Relaxed point defects in SrB6O10 (P21)

Each is one defect in a periodic cell, named by the atoms that it adds and removes. Nearby atoms may have rearranged, and its site needn't be the most stable one. Unless it was free, the lattice is the bulk crystal's, which may come from another functional.

One interstitial H atom (B24HO40Sr4, net moment 1 μB), relaxed in r2SCAN with the lattice free:
69
Lattice="-0.6827 -4.2167 4.4256 -0.0006 8.4343 0.0007 -14.9316 16.8697 0.0454" pbc="T T T"
H -2.787 4.195 0.072
O -6.84 7.629 0.143
O -6.846 11.843 0.139
B -9.466 14.571 0.107
B -9.472 18.788 0.106
O -9.235 11.841 0.313
O -9.232 16.058 0.316
B -6.869 10.365 0.503
B -6.868 14.579 0.5
Sr -2.824 6.316 0.613
Sr -2.818 10.332 0.597
O -14.683 18.175 0.662
O -14.706 22.383 0.684
B -14.997 16.683 0.838
B -15.004 20.88 0.853
O -4.569 8.037 0.991
O -4.609 12.152 1.028
O -10.018 13.947 1.344
O -10.022 18.164 1.343
O -1.336 8.09 1.426
O -13.865 16.078 1.43
O -13.842 20.292 1.411
O -1.304 3.755 1.475
O -12.423 14.187 1.497
O -12.424 18.392 1.52
B -9.762 12.456 1.656
B -13.771 14.661 1.701
B -9.762 16.674 1.656
B -13.77 18.88 1.7
O -6.828 5.931 1.849
O -11.042 11.853 1.831
O -11.04 16.071 1.832
O -6.803 10.135 1.851
B -11.176 10.439 2.073
B -11.176 14.656 2.068
B -4.45 4.112 2.413
B -4.458 8.343 2.405
O -4.59 5.524 2.647
O -8.805 8.03 2.627
O -8.806 12.246 2.63
O -4.569 9.743 2.683
B -1.799 -0.086 2.776
B -1.806 4.116 2.781
B -5.87 6.13 2.823
O -3.159 7.815 2.844
B -5.856 10.344 2.838
O -3.175 3.66 2.956
O -1.698 5.531 3.041
O -1.736 1.315 3.082
O -14.208 14.378 3.065
O -14.238 18.592 3.059
O -5.596 3.394 3.168
O -5.588 7.617 3.156
O -11.095 10.11 3.497
O -11.1 14.324 3.493
B -0.58 1.909 3.655
B -15.491 14.564 3.683
O -0.899 -0.808 3.812
O -0.898 3.406 3.834
Sr -12.79 12.454 3.921
Sr -12.791 16.681 3.91
B -8.769 8.253 3.974
B -8.77 12.472 3.978
O -6.417 5.515 4.149
O -6.401 9.723 4.174
O -8.804 5.521 4.338
O -8.8 9.739 4.331
B -6.185 4.038 4.37
B -6.174 8.237 4.389
